Relaxed surfaces of Sc4BiS2 (Cmcm)

Miller indices refer to the conventional cell with roughly a = 3.9 Å, b = 12.2 Å, c = 12.5 Å. A slab's termination, or an adsorbate's site, needn't be the most stable one. Unless it was free, the lattice is the bulk crystal's, which may come from another functional.

A (130) slab (8 Bi, 16 S and 32 Sc atoms), relaxed in r2SCAN:
56
Lattice="8.3956 0 0 0 12.4417 0 0 0 25.0886" pbc="T T F"
Bi 7.789 9.331 7.158
Sc 2.22 9.331 7.812
S 2.856 6.903 7.965
Sc 5.325 7.731 7.987
Sc 5.325 10.932 7.987
S 2.856 11.76 7.965
S 6.276 0.752 8.48
S 6.276 5.468 8.48
Sc 0.359 6.323 8.552
Sc 0.359 12.339 8.552
Bi 1.352 3.11 8.797
Sc 3.848 1.405 9.042
Sc 3.848 4.816 9.042
Sc 6.764 3.11 9.22
Sc 8.264 9.331 10.227
Bi 5.3 9.331 10.405
Sc 2.741 7.631 10.51
Sc 2.741 11.032 10.51
S 0.29 6.953 10.967
S 0.29 11.709 10.967
Sc 6.213 6.225 11.073
Sc 6.213 12.437 11.073
S 3.725 0.694 11.48
S 3.725 5.526 11.48
Sc 1.308 1.454 11.656
Sc 1.308 4.767 11.656
Sc 4.333 3.11 11.8
Bi 7.256 3.11 12.07
Bi 2.542 9.331 13.019
Sc 5.465 9.331 13.289
Sc 0.094 7.675 13.432
Sc 0.094 10.988 13.432
S 6.073 6.915 13.608
S 6.073 11.747 13.608
Sc 3.585 0.004 14.015
Sc 3.585 6.217 14.015
S 1.112 0.733 14.121
S 1.112 5.488 14.121
Sc 7.057 1.41 14.578
Sc 7.057 4.811 14.578
Bi 4.498 3.11 14.684
Sc 1.534 3.11 14.861
Sc 3.034 9.331 15.868
Sc 5.95 7.626 16.047
Sc 5.95 11.037 16.047
Bi 0.05 9.331 16.292
Sc 1.043 0.102 16.536
Sc 1.043 6.118 16.536
S 3.522 6.973 16.609
S 3.522 11.689 16.609
S 6.941 0.682 17.124
Sc 4.472 1.51 17.102
Sc 4.472 4.711 17.102
S 6.941 5.539 17.124
Sc 7.578 3.11 17.277
Bi 2.009 3.11 17.931

A (131) slab (16 Bi, 32 S and 64 Sc atoms), relaxed in r2SCAN:
112
Lattice="13.0226 0 0 -3.4075 16.4418 0 0 0 25.8052" pbc="T T F"
S 0.163 2.731 7.811
Sc 0.223 0.191 7.9
S -1.624 11.16 7.906
Bi 8.874 2.908 8.267
Bi 7.17 11.113 8.298
Sc 0.377 5.154 8.514
Sc -1.556 13.545 8.473
S 3.757 15.476 8.543
S 5.476 7.253 8.632
Bi 1.464 7.966 8.634
Bi -0.247 16.252 8.556
Sc 5.026 13.204 8.7
S 4.689 3.618 8.822
Sc 6.756 4.993 8.76
S 2.932 11.829 8.753
Sc 9.387 0.123 8.914
Sc 0.598 10.842 8.903
Sc 6.013 1.364 9.013
Sc 2.364 2.686 9.042
Sc 7.686 8.348 8.968
Sc 4.245 9.544 9.02
Sc 3.46 5.837 9.241
Sc 8.227 13.912 9.222
Sc 1.743 14.067 9.191
Sc 9.803 5.615 9.404
S 10.069 8.148 9.678
S 8.309 16.435 9.817
Sc 10.123 10.713 10.139
Sc 12.086 2.503 10.235
S 11.956 5.065 10.562
S 10.234 13.286 10.656
Sc -0.882 7.56 11.009
Sc -2.583 15.818 10.999
Sc 3.888 15.622 11.191
Sc 8.381 2.354 11.287
Sc 5.595 7.406 11.286
Sc 6.678 10.595 11.327
Bi 6.103 13.502 11.367
S 6.047 1.43 11.51
Sc 4.859 3.72 11.511
Bi 7.781 5.252 11.469
S 4.34 9.65 11.509
Sc 3.14 11.947 11.451
Sc -0.417 13.178 11.54
Sc 1.255 4.934 11.601
Sc 2.303 8.196 11.736
Bi 0.121 10.292 11.695
S 1.865 14.207 11.701
Sc 0.612 16.415 11.734
Bi 1.872 2.05 11.799
S 3.559 5.98 11.757
Sc 8.823 8.074 12.009
Sc 7.13 16.285 12.032
S 10.6 2.373 12.461
S 8.913 10.592 12.483
Sc 10.82 4.926 12.876
Sc 8.978 13.149 12.929
S 10.885 7.483 13.322
S 9.198 15.702 13.344
Sc -0.355 1.79 13.773
Sc -2.048 10.001 13.796
S 3.216 12.095 14.049
Bi 4.904 16.025 14.007
Sc 6.163 1.66 14.072
S 4.911 3.868 14.104
Bi 6.654 7.783 14.11
Sc 4.472 9.879 14.069
Sc 5.521 13.141 14.205
S 4.136 0.203 14.295
Sc 7.192 4.897 14.265
S 2.436 8.425 14.296
Bi -1.006 12.823 14.336
Sc 1.916 14.355 14.294
Bi 0.673 4.573 14.438
Sc 3.635 6.128 14.354
Sc 0.098 7.48 14.478
Sc 1.181 10.669 14.519
Sc -1.606 15.721 14.519
Sc 2.888 2.453 14.614
Sc 9.359 2.257 14.806
Sc 7.657 10.515 14.796
S 9.564 4.789 15.149
S 7.842 13.01 15.243
Sc 7.712 15.572 15.57
Sc 9.675 7.362 15.666
S 11.489 1.64 15.988
S 9.729 9.927 16.127
Sc 9.995 12.46 16.402
Sc 5.033 4.007 16.614
Sc 11.571 4.163 16.583
Sc 3.315 12.238 16.564
Sc 4.17 0.27 16.792
Sc 2.53 8.531 16.785
Sc -0.911 9.727 16.838
Sc 4.411 15.389 16.764
Sc 0.796 1.51 16.891
Sc 6.177 7.233 16.902
Sc 0.019 13.082 17.045
S 2.087 14.457 16.984
Sc 1.75 4.871 17.105
S 3.843 6.246 17.052
Bi 7.022 1.823 17.249
Bi 5.312 10.109 17.171
S 1.299 10.822 17.173
S 3.018 2.599 17.262
Sc 8.332 4.53 17.332
Sc 6.398 12.921 17.292
Bi -0.394 6.962 17.507
Bi -2.098 15.166 17.538
Sc 9.96 1.442 17.905
S 8.4 6.915 17.9
S 6.612 15.344 17.994

A (110) slab (12 Bi, 24 S and 48 Sc atoms), relaxed in r2SCAN:
84
Lattice="12.4417 0 0 0 12.7911 0 0 0 25.3536" pbc="T T F"
Bi 3.118 8.037 7.394
S 6.903 5.653 7.67
S 11.775 5.653 7.67
S 6.873 11.868 7.71
S 11.805 11.868 7.71
Sc 9.339 6.106 7.774
Sc 9.339 12.365 7.859
Bi 9.339 2.449 8.293
Sc 1.432 10.561 8.294
Sc 4.804 10.561 8.294
Bi 9.339 8.916 8.394
Sc 1.667 5.376 8.548
Sc 4.569 5.376 8.548
Bi 3.118 0.106 8.977
Sc 6.333 1.096 9.171
Sc 12.345 1.096 9.171
Sc 6.493 7.64 9.254
Sc 12.185 7.64 9.254
Sc 7.67 4.551 9.931
Sc 11.008 4.551 9.931
Sc 7.62 10.854 10.034
Sc 11.058 10.854 10.034
S 0.746 3.381 10.15
S 5.491 3.381 10.15
Sc 3.118 2.731 10.39
Sc 3.118 8.302 10.352
S 0.821 9.575 10.487
S 5.415 9.575 10.487
Sc 9.339 0.826 10.911
Sc 9.339 7.334 11.032
S 6.963 0.163 11.389
S 11.715 0.163 11.389
S 7.035 6.567 11.468
S 11.643 6.567 11.468
Sc 1.441 5.472 11.608
Sc 4.795 5.472 11.608
Sc 1.464 11.736 11.614
Sc 4.772 11.736 11.614
Bi 9.339 3.516 12.196
Bi 9.339 9.927 12.41
Sc 0.083 2.322 12.554
Sc 6.153 2.322 12.554
Sc 6.304 8.697 12.751
Sc 12.374 8.697 12.751
Bi 3.118 1.092 12.895
Bi 3.118 7.503 13.108
Sc 7.662 5.547 13.697
Sc 11.016 5.547 13.697
Sc 7.685 12.074 13.691
Sc 10.993 12.074 13.691
S 0.814 4.452 13.837
S 5.422 4.452 13.837
S 0.742 10.856 13.915
S 5.494 10.856 13.915
Sc 3.118 3.685 14.273
Sc 3.118 10.193 14.393
S 7.042 1.444 14.817
S 11.636 1.444 14.817
Sc 9.339 8.288 14.915
Sc 9.339 2.717 14.952
S 6.967 7.638 15.155
S 11.711 7.638 15.155
Sc 1.399 0.165 15.27
Sc 4.837 0.165 15.27
Sc 1.449 6.468 15.374
Sc 4.788 6.468 15.374
Sc 0.272 3.379 16.051
Sc 5.964 3.379 16.051
Sc 0.112 9.923 16.134
Sc 6.125 9.923 16.134
Bi 9.339 10.913 16.328
Sc 7.888 5.643 16.757
Sc 10.79 5.643 16.757
Bi 3.118 2.103 16.911
Sc 7.653 0.458 17.01
Sc 11.025 0.458 17.01
Bi 3.118 8.57 17.012
Sc 3.118 11.445 17.446
Sc 3.118 4.913 17.53
S 0.682 5.366 17.635
S 5.554 5.366 17.635
S 0.652 11.943 17.595
S 5.584 11.943 17.595
Bi 9.339 2.982 17.91
